Relaxed structures from a DFT study of an O vacancy holding one H in amorphous InGaZnO4

They can include metastable forms and reference structures, such as a clean host or a free molecule. Learned potentials proposed many of the starting structures, and made any amorphous part.

A periodic cell (24 Ga, 24 In, 96 O and 24 Zn atoms), relaxed in r2SCAN:
168
Lattice="12.9211 0 0 0 12.9211 0 0 0 12.9211" pbc="T T T"
Ga 9.016 6.879 0.175
O 8.671 8.728 0.173
O 9.135 11.519 0.153
O 3.729 12.322 0.155
O 8.465 3.71 0.253
O 3.052 6.737 0.414
Ga 10.02 0.138 0.475
In 3.774 4.663 0.452
Zn 11.744 5.067 0.622
O 11.662 9.824 0.747
O 5.901 7.727 1.034
O 1.353 11.274 0.995
Ga 4.108 8.23 1.147
O 6.477 1.483 1.15
O 5.946 4.684 1.173
O 3.525 2.458 1.317
O 0.583 2.427 1.434
In 12.234 7.932 1.363
O 9.548 1.583 1.488
In 7.94 10.3 1.506
Ga 12.554 11.191 1.504
O 11.512 12.753 1.506
Ga 7.932 2.53 1.596
O 0.132 5.998 1.658
O 8.416 6.268 1.811
Ga 6.569 6.257 1.947
In 11.494 2.396 1.978
O 4.287 9.815 2.123
In 3.099 11.491 2.087
Zn 1.848 6.727 2.203
Ga 2.029 3.078 2.304
O 2.756 4.774 2.304
Zn 4.919 1.467 2.374
O 11.143 4.407 2.568
O 0.978 8.555 2.574
O 3.74 7.304 2.896
O 9.557 10.495 2.89
Zn 9.832 5.769 3.032
O 10.829 7.555 3.014
O 3.749 0.133 3.218
O 6.811 11.032 3.164
O 8.045 3.02 3.34
O 12.383 10.926 3.341
Zn 12.628 5.241 3.596
In 10.787 12.271 3.678
O 4.843 2.818 3.763
O 6.353 5.957 3.795
Ga 9.945 8.938 3.79
O 11.325 1.568 3.876
Zn 3.378 5.75 4.006
O 8.06 8.313 4.014
In 3.76 9.065 4.027
Ga 0.68 9.721 3.96
O 8.885 0.206 4.079
O 1.784 2.789 4.114
O 2.327 10.646 4.052
In 6.476 3.922 4.284
O 1.298 6.084 4.292
Zn 9.401 2.063 4.383
Ga 6.956 9.682 4.463
Ga 7.329 12.359 4.461
O 9.046 5.477 4.797
Ga 3.454 2.94 4.945
Ga 7.699 6.71 4.897
O 0.867 0.134 5.026
In 0.003 2.167 5.126
In 2.895 12.64 5.086
O 5.347 9.52 5.291
O 5.966 0.154 5.435
O 12.207 4.24 5.409
O 0.258 8.742 5.524
O 10.294 9.477 5.493
O 3.684 4.671 5.551
Ga 1.375 7.283 5.643
O 3.082 7.918 5.62
O 7.608 10.869 5.747
O 11.124 12.328 5.768
O 3.477 1.563 6.139
O 9.609 2.681 6.175
O 6.362 3.543 6.283
In 10.217 4.699 6.404
Ga 12.791 12.54 6.509
O 7.022 6.85 6.557
In 9.588 11.195 6.57
In 5.557 11.267 6.697
O 3.477 11.512 6.719
In 11.599 8.636 6.936
In 5.78 1.656 7.012
O 10.626 6.807 7.029
O 0.064 1.422 7.119
Zn 0.21 4.785 7.071
Zn 4.012 8.535 7.148
O 1.343 6.443 7.318
Zn 6.762 5.09 7.388
O 8.539 12.779 7.379
Ga 9.076 1.605 7.525
In 3.206 5.242 7.481
O 0.376 11.205 7.617
Zn 2.384 1.898 7.786
O 1.652 3.719 7.858
Zn 6.681 8.138 7.898
O 8.74 5.052 7.998
O 4.493 6.835 8.002
O 11.566 4.177 8.133
O 5.546 9.646 8.115
O 10.65 10.194 8.082
Zn 2.222 11.186 8.216
O 5.769 12.679 8.221
Ga 9.348 6.774 8.4
O 7.518 2.047 8.49
O 4.413 2.128 8.552
Zn 12.066 2.296 8.561
O 2.937 9.337 8.671
O 10.347 1.459 8.845
O 8.37 8.282 8.783
Zn 1.635 7.836 8.88
O 12.722 8.428 8.923
O 2.26 0.346 9.018
Zn 7.476 0.005 9.123
O 6.244 4.932 9.23
Zn 7.978 3.778 9.504
O 3.423 4.656 9.504
Zn 9.384 9.732 9.508
In 12.34 10.493 9.454
In 4.332 0.232 9.644
Ga 4.498 9.578 9.715
Ga 11.094 4.798 9.815
O 10.357 6.491 9.915
O 8.977 11.716 10.004
Ga 10.265 0.188 10.133
In 5.037 3.398 10.096
In 1.489 4.137 10.135
In 4.658 6.383 10.085
O 11.963 12.481 10.131
Ga 0.788 0.299 10.235
O 0.294 2.257 10.17
O 1.252 11.168 10.295
O 2.553 7.028 10.377
O 9.724 3.775 10.481
O 12.71 5.298 10.589
O 5.447 8.274 10.619
O 4.166 11.193 10.557
In 11.916 7.476 10.849
O 10.874 9.433 10.765
O 6.545 12.816 11.034
O 6.883 3.134 11.216
O 4.48 1.629 11.252
Zn 7.865 11.516 11.592
O 4.987 4.988 11.693
O 9.885 1.054 11.764
O 1.197 0.547 12.022
O 7.612 6.339 12.013
Ga 2.165 7.698 12.013
In 2.265 11.021 12.043
Zn 6.336 1.481 12.131
Ga 9.764 2.942 12.083
O 2.155 3.515 12.074
Zn 6.672 8.272 12.188
Zn 5.256 11.55 12.214
Zn 0.324 2.478 12.3
O 0.397 8.004 12.257
Ga 6.853 4.665 12.376
O 3.19 9.185 12.53
Zn 10.2 9.832 12.5
In 2.942 1.424 12.591
O 6.654 10.36 12.666
O 11.457 3.258 12.827
O 10.837 6.707 12.847

A periodic cell (24 Ga, 1 H, 24 In, 95 O and 24 Zn atoms, charge +1), relaxed in r2SCAN:
168
Lattice="12.9211 0 0 0 12.9211 0 0 0 12.9211" pbc="T T T"
O 9.17 11.545 0.117
O 3.723 12.319 0.145
O 8.46 3.598 0.251
O 8.614 8.788 0.345
Ga 10.085 0.146 0.429
In 3.743 4.631 0.409
O 3.001 6.708 0.412
Zn 11.694 5.096 0.649
O 11.73 9.902 0.634
O 5.865 7.629 0.918
O 1.397 11.23 0.992
O 5.924 4.611 1.138
Ga 9.493 7.339 1.089
Ga 4.078 8.184 1.139
O 6.476 1.384 1.163
In 12.419 8.024 1.244
O 3.535 2.437 1.296
O 0.622 2.413 1.393
O 9.559 1.498 1.535
In 7.924 10.505 1.54
Ga 12.59 11.242 1.472
O 11.586 12.817 1.462
Ga 7.938 2.407 1.567
O 0.072 6.014 1.732
O 8.372 6.11 1.801
In 11.55 2.315 1.929
Ga 6.515 6.196 1.883
O 4.327 9.766 2.111
In 3.148 11.456 2.071
Zn 1.844 6.65 2.225
Ga 2.05 3.053 2.297
O 2.769 4.75 2.292
Zn 4.899 1.424 2.362
O 11.107 4.312 2.527
O 10.593 7.856 2.548
O 1.04 8.546 2.585
O 3.767 7.265 2.883
O 9.541 10.672 2.905
Zn 9.335 4.856 2.95
O 3.743 0.107 3.214
O 6.769 11.086 3.194
O 8.13 3.17 3.253
O 12.37 10.919 3.299
Zn 12.575 5.21 3.592
O 6.369 5.942 3.743
Ga 9.914 9.07 3.727
In 10.804 12.322 3.678
O 4.859 2.772 3.757
O 11.342 1.565 3.865
O 8.055 8.356 3.935
Ga 0.691 9.745 3.942
Zn 3.386 5.725 4.005
In 3.76 9.031 4.014
O 2.348 10.632 4.04
O 8.854 0.262 4.079
O 1.795 2.774 4.103
In 6.444 3.921 4.28
O 1.296 6.048 4.288
Zn 9.426 2.064 4.388
Ga 6.929 9.693 4.452
Ga 7.33 12.379 4.511
O 9.046 5.449 4.772
Ga 7.74 6.726 4.811
Ga 3.461 2.914 4.939
O 0.86 0.109 5.012
In 0.022 2.156 5.12
In 2.892 12.615 5.082
O 5.333 9.515 5.289
O 12.199 4.234 5.377
O 10.318 9.47 5.437
O 5.941 0.147 5.454
O 3.728 4.646 5.537
O 0.249 8.724 5.477
Ga 1.375 7.272 5.617
O 3.09 7.887 5.608
O 7.612 10.855 5.743
O 11.122 12.328 5.764
O 3.465 1.54 6.13
O 9.608 2.701 6.157
O 6.401 3.522 6.266
In 10.221 4.713 6.398
O 7.053 6.843 6.473
Ga 12.794 12.527 6.507
In 9.589 11.188 6.555
In 5.539 11.256 6.705
O 3.46 11.492 6.725
In 11.613 8.637 6.915
In 5.774 1.651 7.012
Zn 0.218 4.789 7.038
O 10.621 6.818 6.998
O 0.079 1.413 7.109
Zn 3.994 8.535 7.144
O 1.352 6.448 7.302
O 8.532 12.787 7.328
Zn 6.781 5.099 7.355
Ga 9.073 1.61 7.496
In 3.223 5.254 7.456
O 0.36 11.172 7.6
Zn 2.356 1.891 7.764
O 1.655 3.724 7.822
Zn 6.659 8.105 7.822
O 8.743 5.056 7.978
O 4.553 6.841 7.983
O 11.575 4.187 8.107
O 5.555 9.631 8.111
O 10.636 10.17 8.056
Zn 2.205 11.163 8.223
O 5.761 12.67 8.223
Ga 9.343 6.782 8.371
O 7.518 2.04 8.47
O 4.397 2.124 8.535
Zn 12.071 2.306 8.537
O 2.945 9.321 8.676
O 10.352 1.465 8.807
O 8.336 8.269 8.751
Zn 1.621 7.833 8.875
O 12.707 8.422 8.92
O 2.236 0.336 8.996
Zn 7.476 0.01 9.087
O 6.252 4.913 9.203
Zn 7.966 3.766 9.485
O 3.426 4.662 9.465
Zn 9.354 9.717 9.472
In 12.325 10.48 9.451
In 4.298 0.229 9.612
Ga 4.52 9.564 9.71
Ga 11.09 4.803 9.787
O 10.338 6.488 9.893
O 8.979 11.731 9.958
Ga 10.272 0.198 10.093
O 0.296 2.265 10.145
In 5.016 3.385 10.082
In 1.489 4.152 10.098
In 4.697 6.374 10.069
O 11.96 12.473 10.097
Ga 0.778 0.294 10.223
O 2.597 7.021 10.335
O 1.247 11.152 10.284
O 9.717 3.775 10.448
O 4.164 11.183 10.54
O 12.701 5.308 10.573
O 5.492 8.283 10.657
In 11.872 7.478 10.849
O 10.818 9.425 10.755
O 6.548 12.828 11.016
O 4.45 1.602 11.239
O 6.856 3.086 11.195
Zn 7.9 11.588 11.565
O 9.919 1.063 11.734
O 4.954 4.958 11.665
H 7.528 5.96 11.919
O 1.161 0.542 12.012
Ga 9.781 2.951 12.048
O 2.15 3.516 12.042
Ga 2.207 7.68 11.965
In 2.278 10.994 12.023
Zn 6.299 1.477 12.13
O 0.44 8.024 12.175
Zn 5.258 11.643 12.157
Zn 0.32 2.508 12.253
Zn 6.593 8.536 12.279
Ga 6.862 4.601 12.355
O 3.219 9.159 12.516
Zn 10.183 9.856 12.494
In 2.908 1.408 12.581
O 6.666 10.48 12.699
O 11.46 3.277 12.814
O 10.895 6.814 12.908

A periodic cell (24 Ga, 1 H, 24 In, 95 O and 24 Zn atoms, charge +1), relaxed in HSE06:
168
Lattice="12.9211 0 0 0 12.9211 0 0 0 12.9211" pbc="T T T"
O 9.181 11.553 0.123
O 3.718 12.304 0.132
O 8.438 3.577 0.234
Ga 10.098 0.152 0.434
In 3.725 4.637 0.4
O 2.993 6.707 0.423
O 8.633 8.803 0.362
O 11.751 9.895 0.641
Zn 11.677 5.104 0.663
O 5.852 7.628 0.925
O 1.404 11.249 0.987
O 5.902 4.623 1.117
Ga 9.49 7.346 1.096
O 6.474 1.395 1.164
In 12.409 8.016 1.248
Ga 4.067 8.175 1.16
O 3.512 2.417 1.295
O 0.593 2.435 1.415
O 9.566 1.506 1.531
In 7.948 10.507 1.535
Ga 12.601 11.239 1.477
O 11.582 12.803 1.473
Ga 7.94 2.405 1.568
O 0.054 6.019 1.75
O 8.367 6.112 1.791
In 11.533 2.338 1.941
Ga 6.513 6.189 1.873
O 4.307 9.763 2.117
In 3.145 11.453 2.068
Zn 1.828 6.652 2.233
Ga 2.041 3.05 2.294
O 2.763 4.743 2.281
Zn 4.889 1.43 2.364
O 11.084 4.317 2.535
O 10.585 7.856 2.557
O 1.017 8.548 2.583
O 3.75 7.274 2.898
O 9.546 10.664 2.916
Zn 9.316 4.87 2.968
O 3.755 0.083 3.215
O 6.801 11.093 3.183
O 8.123 3.168 3.255
O 12.38 10.926 3.299
Zn 12.558 5.221 3.605
O 6.384 5.916 3.733
Ga 9.903 9.062 3.735
In 10.813 12.32 3.666
O 4.854 2.782 3.758
O 11.351 1.565 3.863
O 8.044 8.354 3.946
Ga 0.685 9.742 3.942
Zn 3.36 5.717 4.006
In 3.752 9.042 4.019
O 2.339 10.627 4.032
O 8.872 0.255 4.073
O 1.794 2.769 4.1
In 6.443 3.906 4.284
O 1.288 6.059 4.291
Zn 9.435 2.056 4.393
Ga 6.931 9.705 4.439
Ga 7.354 12.374 4.514
O 9.045 5.466 4.792
Ga 7.724 6.725 4.815
Ga 3.457 2.914 4.94
O 0.868 0.118 5.016
In 0.024 2.158 5.11
In 2.882 12.625 5.067
O 5.333 9.544 5.263
O 12.187 4.229 5.38
O 10.301 9.441 5.449
O 5.986 0.159 5.471
O 3.695 4.64 5.547
O 0.238 8.722 5.48
Ga 1.375 7.279 5.619
O 3.074 7.919 5.607
O 7.621 10.852 5.739
O 11.134 12.29 5.738
O 3.468 1.54 6.122
O 9.589 2.704 6.162
O 6.385 3.533 6.264
In 10.207 4.708 6.408
O 7.016 6.87 6.464
In 9.606 11.175 6.542
Ga 12.79 12.532 6.496
In 5.533 11.267 6.688
O 3.473 11.518 6.697
In 11.61 8.628 6.914
In 5.798 1.657 7.018
Zn 0.199 4.784 7.046
O 10.643 6.809 7.018
O 0.034 1.413 7.078
Zn 4.02 8.492 7.143
O 1.338 6.442 7.292
O 8.573 12.77 7.332
Zn 6.757 5.124 7.357
Ga 9.09 1.597 7.499
In 3.18 5.227 7.464
O 0.379 11.202 7.608
Zn 2.399 1.891 7.775
O 1.638 3.705 7.822
Zn 6.764 8.189 7.789
O 8.73 5.08 7.978
O 4.484 6.791 7.982
O 10.668 10.178 8.041
O 11.555 4.185 8.111
O 5.558 9.622 8.079
Zn 2.227 11.169 8.191
O 5.767 12.658 8.22
Ga 9.373 6.777 8.389
O 7.529 2.026 8.453
O 4.423 2.112 8.533
Zn 12.075 2.301 8.532
O 2.956 9.327 8.655
O 10.35 1.468 8.822
O 8.399 8.287 8.751
Zn 1.636 7.831 8.868
O 12.721 8.433 8.924
O 2.259 0.336 9.013
Zn 7.487 12.916 9.072
O 6.229 4.905 9.201
In 12.356 10.487 9.441
Zn 7.955 3.765 9.48
O 3.393 4.637 9.473
Zn 9.404 9.746 9.475
In 4.318 0.222 9.613
Ga 4.525 9.557 9.684
Ga 11.095 4.797 9.797
O 10.36 6.486 9.909
O 8.989 11.742 9.972
Ga 10.291 0.197 10.1
O 0.301 2.257 10.137
In 4.997 3.388 10.08
In 1.476 4.122 10.112
In 4.677 6.364 10.053
O 11.974 12.472 10.081
Ga 0.793 0.288 10.234
O 2.607 7.04 10.342
O 1.25 11.163 10.319
O 9.713 3.78 10.454
O 4.183 11.171 10.521
O 12.711 5.296 10.557
O 5.482 8.273 10.632
In 11.885 7.487 10.843
O 10.853 9.436 10.76
O 6.543 12.831 11.024
O 4.438 1.597 11.228
O 6.828 3.093 11.183
Zn 7.906 11.616 11.581
O 9.94 1.063 11.74
O 4.927 4.96 11.655
H 7.516 5.955 11.911
O 1.157 0.575 12.018
Ga 9.781 2.951 12.049
Ga 2.205 7.671 11.974
In 2.291 10.975 12.033
Zn 6.29 1.486 12.127
O 2.147 3.51 12.054
Zn 5.262 11.629 12.145
O 0.437 7.989 12.184
Zn 0.316 2.5 12.273
Ga 6.838 4.598 12.343
Zn 6.55 8.544 12.279
O 3.207 9.15 12.531
Zn 10.205 9.854 12.504
In 2.915 1.4 12.574
O 6.679 10.478 12.703
O 11.45 3.283 12.82
O 10.889 6.822 12.919

A periodic cell (24 Ga, 24 In, 96 O and 24 Zn atoms), relaxed in HSE06:
168
Lattice="12.9211 0 0 0 12.9211 0 0 0 12.9211" pbc="T T T"
O 3.72 12.308 0.143
O 8.447 3.686 0.242
Ga 9.005 6.89 0.183
O 8.676 8.737 0.185
O 9.15 11.527 0.156
In 3.755 4.67 0.44
O 3.037 6.735 0.426
Ga 10.039 0.144 0.478
Zn 11.725 5.08 0.635
O 11.681 9.812 0.747
O 5.879 7.714 1.037
O 1.358 11.283 0.991
O 6.477 1.484 1.151
O 5.922 4.692 1.151
Ga 4.093 8.222 1.165
O 3.503 2.436 1.316
In 12.221 7.926 1.373
O 9.56 1.585 1.488
O 0.557 2.452 1.457
In 7.961 10.315 1.499
Ga 12.563 11.179 1.507
O 11.511 12.731 1.514
Ga 7.936 2.518 1.595
O 0.115 6.004 1.675
O 8.401 6.265 1.808
Ga 6.558 6.246 1.941
In 11.48 2.427 1.99
O 4.266 9.812 2.128
In 3.094 11.486 2.086
Zn 1.833 6.732 2.212
Ga 2.025 3.072 2.304
O 2.754 4.764 2.292
Zn 4.907 1.47 2.376
O 11.124 4.418 2.574
O 0.954 8.557 2.577
O 3.722 7.313 2.911
O 9.559 10.485 2.895
Zn 9.812 5.779 3.041
O 10.815 7.56 3.016
O 3.757 0.107 3.22
O 6.84 11.041 3.156
O 8.037 3.01 3.339
O 12.387 10.928 3.339
Zn 12.616 5.25 3.606
In 10.799 12.274 3.661
O 4.835 2.823 3.765
O 6.362 5.926 3.787
Ga 9.929 8.932 3.799
O 11.334 1.573 3.87
Zn 3.356 5.737 4.003
O 8.045 8.31 4.023
In 3.752 9.074 4.032
Ga 0.675 9.72 3.962
O 2.319 10.641 4.046
O 8.903 0.197 4.075
O 1.783 2.787 4.114
In 6.474 3.9 4.286
O 1.296 6.095 4.294
Zn 9.405 2.056 4.387
Ga 6.957 9.693 4.45
Ga 7.352 12.354 4.468
O 9.048 5.5 4.819
Ga 3.45 2.941 4.949
Ga 7.68 6.706 4.897
O 0.877 0.142 5.031
In 0.004 2.169 5.116
In 2.889 12.649 5.075
O 5.346 9.551 5.264
O 12.197 4.236 5.41
O 6.007 0.163 5.452
O 0.248 8.74 5.526
O 10.273 9.447 5.508
O 3.66 4.666 5.561
Ga 1.376 7.29 5.645
O 3.067 7.951 5.622
O 7.617 10.865 5.745
O 11.139 12.285 5.739
O 3.483 1.561 6.134
O 9.592 2.686 6.179
O 6.357 3.543 6.279
In 10.207 4.695 6.41
O 6.977 6.869 6.543
Ga 12.789 12.544 6.499
In 9.606 11.185 6.556
In 5.554 11.275 6.683
O 3.491 11.534 6.694
In 11.599 8.63 6.935
In 5.803 1.658 7.02
O 10.654 6.799 7.047
O 0.009 1.421 7.086
Zn 0.194 4.78 7.077
Zn 4.03 8.502 7.152
O 1.33 6.439 7.308
Zn 6.743 5.107 7.385
O 8.581 12.765 7.377
Ga 9.094 1.595 7.527
In 3.166 5.221 7.486
O 0.394 11.235 7.627
Zn 2.436 1.901 7.805
O 1.64 3.701 7.856
Zn 6.769 8.201 7.867
O 8.731 5.075 7.994
O 4.427 6.797 8.006
O 11.549 4.176 8.136
O 5.552 9.634 8.086
O 10.683 10.203 8.066
Zn 2.244 11.193 8.189
O 5.777 12.666 8.22
Ga 9.379 6.77 8.411
O 7.53 2.033 8.474
O 4.443 2.117 8.555
Zn 12.069 2.293 8.556
O 2.948 9.346 8.659
O 8.428 8.297 8.772
O 10.344 1.464 8.861
Zn 1.649 7.836 8.875
O 12.734 8.441 8.928
O 2.284 0.346 9.037
Zn 7.489 12.913 9.108
O 6.222 4.924 9.222
In 12.368 10.501 9.446
Zn 7.968 3.778 9.498
O 3.395 4.634 9.508
Zn 9.43 9.758 9.504
In 4.354 0.226 9.649
Ga 4.509 9.571 9.695
Ga 11.099 4.792 9.822
O 10.377 6.49 9.925
O 8.986 11.729 10.013
Ga 10.284 0.189 10.139
In 5.02 3.405 10.097
In 1.479 4.111 10.146
In 4.637 6.377 10.07
O 11.977 12.482 10.115
Ga 0.802 0.297 10.247
O 0.303 2.252 10.157
O 1.252 11.18 10.332
O 2.561 7.043 10.383
O 9.72 3.783 10.486
O 4.187 11.182 10.54
O 12.72 5.289 10.57
O 5.442 8.264 10.6
In 11.927 7.485 10.839
O 10.901 9.444 10.766
O 6.542 12.822 11.043
O 4.468 1.627 11.243
O 6.858 3.15 11.208
Zn 7.871 11.546 11.608
O 4.964 4.995 11.684
O 9.909 1.056 11.77
O 1.188 0.585 12.032
O 7.604 6.343 12.025
Ga 2.16 7.688 12.02
Zn 6.327 1.498 12.128
Ga 9.766 2.944 12.083
O 2.154 3.511 12.083
In 2.277 11 12.053
Zn 6.649 8.272 12.196
Zn 5.259 11.541 12.202
Zn 0.322 2.475 12.322
O 0.391 7.968 12.258
Ga 6.835 4.671 12.369
O 3.175 9.173 12.543
Zn 10.216 9.823 12.507
In 2.946 1.417 12.584
O 6.668 10.366 12.676
O 11.449 3.268 12.833
O 10.821 6.714 12.857

A periodic cell (24 Ga, 1 H, 24 In, 95 O and 24 Zn atoms, net moment 1 μB), relaxed in r2SCAN:
168
Lattice="12.9211 0 0 0 12.9211 0 0 0 12.9211" pbc="T T T"
O 10.904 6.88 0.01
O 3.622 12.304 0.148
O 8.415 3.601 0.212
O 6.545 10.531 0.197
O 9.099 11.643 0.169
Ga 10.096 0.203 0.397
In 3.78 4.648 0.426
O 3.041 6.724 0.423
Zn 11.682 5.154 0.672
O 11.558 9.896 0.668
O 5.921 7.666 0.801
O 1.298 11.177 0.941
O 5.925 4.66 1.051
Ga 9.51 7.499 1.11
Ga 4.148 8.22 1.097
O 6.499 1.357 1.211
O 3.58 2.421 1.297
In 12.414 8.071 1.263
O 0.653 2.425 1.394
O 9.603 1.601 1.479
Ga 12.49 11.231 1.457
O 11.574 12.847 1.458
Ga 7.944 2.429 1.583
O 0.088 6.057 1.743
O 8.41 6.174 1.713
Ga 6.557 6.242 1.794
In 7.813 11.065 1.761
In 11.59 2.339 1.958
O 4.26 9.795 2.095
In 3.02 11.447 2.076
Zn 1.869 6.69 2.23
Ga 2.098 3.048 2.293
O 2.79 4.76 2.282
Zn 4.904 1.366 2.418
O 11.104 4.341 2.52
O 10.603 7.881 2.621
O 1.033 8.571 2.605
Zn 9.326 4.916 2.927
O 3.814 7.3 2.855
O 9.526 10.713 2.962
O 3.684 0.076 3.204
O 8.104 3.25 3.236
O 12.365 10.945 3.303
O 6.786 11.29 3.503
Zn 12.602 5.232 3.581
O 6.4 5.944 3.644
In 10.799 12.353 3.737
O 4.814 2.725 3.777
Ga 9.877 9.099 3.778
O 8.816 0.333 3.878
O 11.396 1.579 3.897
Zn 3.466 5.735 3.937
O 8.031 8.408 3.997
In 3.783 9.049 4.013
Ga 0.665 9.758 3.972
O 1.817 2.781 4.084
O 2.331 10.629 4.077
Zn 9.431 2.099 4.34
In 6.348 3.942 4.273
O 1.363 6.042 4.283
Ga 6.948 9.777 4.547
O 9.088 5.546 4.736
Ga 7.71 6.739 4.778
Ga 3.417 2.957 5.017
Ga 7.557 12.516 4.968
O 0.909 0.128 5.088
In 2.94 12.596 5.121
In 0.093 2.195 5.172
O 12.202 4.271 5.333
O 5.324 9.519 5.323
O 4.027 4.693 5.415
O 0.229 8.705 5.485
O 10.332 9.495 5.484
O 5.895 0.078 5.553
Ga 1.374 7.271 5.61
O 3.073 7.927 5.616
O 11.128 12.274 5.814
O 7.623 10.752 5.983
O 3.56 1.498 6.111
O 9.636 2.786 6.085
O 6.521 3.406 6.231
In 10.277 4.758 6.332
O 6.918 6.733 6.4
Ga 12.792 12.548 6.544
O 8.506 0.068 6.695
In 9.606 11.16 6.707
In 5.527 11.218 6.8
O 3.439 11.472 6.822
O 1.896 3.605 6.934
In 5.753 1.6 7.002
Zn 0.308 4.731 6.983
O 10.642 6.806 6.973
In 11.608 8.647 6.963
O 0.027 1.422 7.146
Zn 3.915 8.56 7.179
Zn 6.822 5 7.306
In 3.266 5.231 7.299
O 1.38 6.415 7.296
Ga 9.048 1.675 7.388
O 0.308 11.135 7.602
Zn 2.415 1.92 7.745
Zn 6.588 8.04 7.735
O 8.767 4.996 7.955
O 4.463 6.83 7.991
O 11.678 4.264 8.116
O 5.475 9.553 8.137
O 10.525 10.088 8.196
Ga 9.332 6.736 8.309
Zn 2.14 11.112 8.267
O 5.823 12.625 8.33
O 7.542 2.001 8.476
O 4.408 2.051 8.537
Zn 12.071 2.366 8.565
O 8.285 8.178 8.573
O 10.329 1.526 8.689
O 2.874 9.252 8.779
Zn 1.586 7.738 8.884
O 12.716 8.428 8.907
O 2.217 0.392 8.98
O 6.187 4.839 9.132
Zn 7.393 0.198 9.345
O 3.272 4.505 9.289
Zn 7.96 3.745 9.487
In 12.279 10.525 9.478
In 4.256 0.169 9.621
Zn 9.284 9.409 9.683
Ga 11.08 4.864 9.774
Ga 4.478 9.53 9.756
O 8.928 12.014 9.834
O 10.325 6.551 9.86
Ga 10.273 0.322 10.047
In 4.663 6.318 10.019
O 11.975 12.6 9.986
O 0.38 2.46 10.108
In 4.948 3.337 10.061
Ga 0.774 0.407 10.189
O 1.235 11.216 10.268
O 9.726 3.807 10.446
In 1.523 4.488 10.386
O 2.43 6.757 10.399
O 4.177 11.159 10.592
O 12.613 5.411 10.692
O 5.357 8.215 10.691
O 10.974 9.481 10.809
In 11.864 7.539 10.882
O 4.422 1.557 11.246
O 6.807 3.033 11.159
O 6.562 12.743 11.192
O 8.326 9.427 11.419
Zn 7.9 11.357 11.495
O 4.871 4.905 11.577
O 10.03 1.15 11.719
H 7.503 5.894 11.75
O 1.099 0.657 11.986
Ga 2.204 7.653 11.984
In 2.252 10.956 11.999
Ga 9.813 3.008 12.072
Zn 6.277 1.454 12.183
Zn 0.307 2.554 12.245
O 2.165 3.606 12.162
O 0.465 8.085 12.212
Zn 6.659 8.69 12.172
Ga 6.866 4.573 12.284
Zn 5.25 11.634 12.284
O 3.224 9.142 12.452
Zn 10.002 9.788 12.495
In 2.885 1.4 12.609
O 11.487 3.35 12.826
